Relaxed structures: Fm-3m Li2Te(111) on P63/mmc WSe2(0001)

4 cells of Li2Te(111) on 7 of WSe2(0001), with [1-10] along [5-4-10]; the film is strained by −4.8% and −4.8% in the plane and +2.2% along its normal. The learned potential PET-MAD placed the film on the substrate, for up to three pairs of terminations. DFT then relaxed up to 6 Å on each side of the interface, with the rest of the substrate held and the rest of the film rigid, and the same atoms of each slab alone.

The interface (40 Li, 56 Se, 20 Te and 28 W atoms), relaxed in r2SCAN+rVV10:
144
Lattice="-1.6497 8.5719 0 -6.5986 -5.7146 0 0 0 56" pbc="T T F"
Se -6.592 -1.912 6.576
Se -3.293 -1.912 6.576
Se -4.942 0.946 6.576
Se -1.643 0.946 6.576
Se -6.592 3.803 6.576
Se -3.293 3.803 6.576
Se -1.643 6.66 6.576
W -6.595 -3.817 8.24
W -4.945 -0.959 8.24
W -1.646 -0.959 8.24
W -6.595 1.898 8.24
W -3.296 1.898 8.24
W -4.945 4.755 8.24
W -1.646 4.755 8.24
Se -6.595 -1.912 9.9
Se -3.296 -1.912 9.9
Se -4.945 0.945 9.9
Se -1.646 0.945 9.9
Se -6.595 3.803 9.9
Se -3.296 3.803 9.9
Se -1.646 6.66 9.9
Se -6.599 -3.81 13.216
Se -4.949 -0.952 13.216
Se -1.65 -0.952 13.216
Se -6.599 1.905 13.216
Se -3.299 1.905 13.216
Se -4.949 4.762 13.216
Se -1.65 4.762 13.216
W -6.599 -1.905 14.882
W -3.299 -1.905 14.882
W -4.949 0.952 14.882
W -1.65 0.952 14.882
W -6.599 3.81 14.882
W -3.299 3.81 14.882
W -1.65 6.667 14.882
Se -6.599 -3.81 16.549
Se -4.949 -0.952 16.549
Se -1.65 -0.952 16.549
Se -6.599 1.905 16.549
Se -3.299 1.905 16.549
Se -4.949 4.762 16.549
Se -1.65 4.762 16.549
Se -6.599 -1.905 19.758
Se -3.299 -1.905 19.758
Se -4.949 0.952 19.758
Se -1.65 0.952 19.758
Se -6.599 3.81 19.758
Se -3.299 3.81 19.758
Se -1.65 6.667 19.758
W -6.599 -3.81 21.424
W -4.949 -0.952 21.424
W -1.65 -0.952 21.424
W -6.599 1.905 21.424
W -3.299 1.905 21.424
W -4.949 4.762 21.424
W -1.65 4.762 21.424
Se -6.599 -1.905 23.09
Se -3.299 -1.905 23.09
Se -4.949 0.952 23.09
Se -1.65 0.952 23.09
Se -6.599 3.81 23.09
Se -3.299 3.81 23.09
Se -1.65 6.667 23.09
Se -6.625 -3.816 26.342
Se -1.684 -0.953 26.345
Se -4.974 -0.947 26.34
Se -6.625 1.907 26.336
Se -3.322 1.902 26.347
Se -4.978 4.762 26.341
Se -1.677 4.759 26.326
W -6.625 -1.905 27.996
W -3.334 -1.909 28.011
W -1.672 0.948 28.017
W -4.981 0.957 28.008
W -6.625 3.807 28.008
W -3.323 3.811 28.002
W -1.679 6.66 27.995
Se -6.621 -3.803 29.677
Se -1.677 -0.966 29.674
Se -4.986 -0.944 29.672
Se -6.639 1.899 29.671
Se -3.323 1.909 29.677
Se -4.971 4.757 29.679
Se -1.671 4.761 29.655
Li -5.368 -4.601 32.487
Li -2.044 -1.722 32.481
Li -6.171 -0.334 32.518
Li -2.899 2.532 32.481
Te -4.518 -2.233 33.37
Te -1.236 0.651 33.376
Te -5.361 2.062 33.371
Te -2.066 4.926 33.383
Li -7.003 -2.69 34.413
Li -3.706 0.159 34.413
Li -7.838 1.598 34.412
Li -4.532 4.439 34.42
Li -4.532 -2.224 36.197
Li -1.236 0.641 36.198
Li -5.359 2.063 36.197
Li -2.062 4.925 36.202
Te -7.008 -2.693 37.22
Te -3.709 0.161 37.219
Te -7.834 1.593 37.22
Te -4.535 4.446 37.224
Li -5.359 -4.598 38.22
Li -2.059 -1.741 38.22
Li -6.184 -0.313 38.22
Li -2.884 2.545 38.22
Li -7.007 -2.693 40.04
Li -3.708 0.164 40.04
Li -7.832 1.593 40.04
Li -4.533 4.45 40.04
Te -5.358 -4.598 41.044
Te -2.059 -1.741 41.044
Te -6.183 -0.313 41.044
Te -2.883 2.545 41.044
Li -4.534 -2.217 42.047
Li -1.235 0.64 42.047
Li -5.359 2.068 42.047
Li -2.059 4.926 42.047
Li -5.358 -4.598 43.867
Li -2.058 -1.741 43.867
Li -6.183 -0.312 43.867
Li -2.883 2.545 43.867
Te -4.533 -2.217 44.871
Te -1.234 0.64 44.871
Te -5.358 2.068 44.871
Te -2.059 4.926 44.871
Li -7.008 -2.695 45.872
Li -3.709 0.163 45.872
Li -7.833 1.591 45.872
Li -4.534 4.449 45.872
Li -4.526 -2.216 47.655
Li -1.227 0.641 47.655
Li -5.351 2.07 47.655
Li -2.052 4.927 47.655
Te -7.002 -2.695 48.694
Te -3.703 0.162 48.694
Te -7.827 1.591 48.694
Te -4.528 4.448 48.694
Li -5.352 -4.6 49.494
Li -2.053 -1.742 49.494
Li -6.177 -0.314 49.494
Li -2.878 2.544 49.494

The strained slab of Fm-3m Li2Te(111) alone (40 Li and 20 Te atoms), relaxed in r2SCAN+rVV10:
60
Lattice="-1.6497 8.5719 0 -6.5986 -5.7146 0 0 0 30.24" pbc="T T F"
Li -5.363 -4.601 6.684
Li -2.064 -1.744 6.684
Li -6.188 -0.316 6.684
Li -2.889 2.542 6.684
Te -4.537 -2.221 7.485
Te -1.238 0.636 7.485
Te -5.362 2.065 7.485
Te -2.063 4.922 7.485
Li -7.011 -2.699 8.522
Li -3.711 0.159 8.522
Li -7.835 1.587 8.522
Li -4.536 4.445 8.522
Li -4.539 -2.221 10.303
Li -1.24 0.636 10.303
Li -5.364 2.065 10.303
Li -2.064 4.922 10.303
Te -7.013 -2.698 11.31
Te -3.714 0.159 11.31
Te -7.838 1.588 11.31
Te -4.539 4.445 11.31
Li -5.363 -4.604 12.283
Li -2.064 -1.747 12.283
Li -6.188 -0.318 12.283
Li -2.889 2.539 12.283
Li -7.012 -2.699 14.102
Li -3.712 0.159 14.102
Li -7.837 1.587 14.102
Li -4.537 4.445 14.102
Te -5.362 -4.604 15.106
Te -2.063 -1.747 15.106
Te -6.187 -0.318 15.106
Te -2.888 2.539 15.106
Li -4.538 -2.223 16.11
Li -1.239 0.634 16.11
Li -5.363 2.063 16.11
Li -2.064 4.92 16.11
Li -5.362 -4.604 17.929
Li -2.063 -1.746 17.929
Li -6.187 -0.318 17.929
Li -2.888 2.54 17.929
Te -4.538 -2.223 18.933
Te -1.238 0.634 18.933
Te -5.362 2.063 18.933
Te -2.063 4.92 18.933
Li -7.013 -2.7 19.934
Li -3.713 0.157 19.934
Li -7.838 1.586 19.934
Li -4.538 4.443 19.934
Li -4.531 -2.221 21.718
Li -1.232 0.636 21.718
Li -5.356 2.065 21.718
Li -2.056 4.922 21.718
Te -7.007 -2.7 22.756
Te -3.708 0.157 22.756
Te -7.832 1.586 22.756
Te -4.532 4.443 22.756
Li -5.357 -4.605 23.557
Li -2.058 -1.748 23.557
Li -6.182 -0.319 23.557
Li -2.882 2.538 23.557
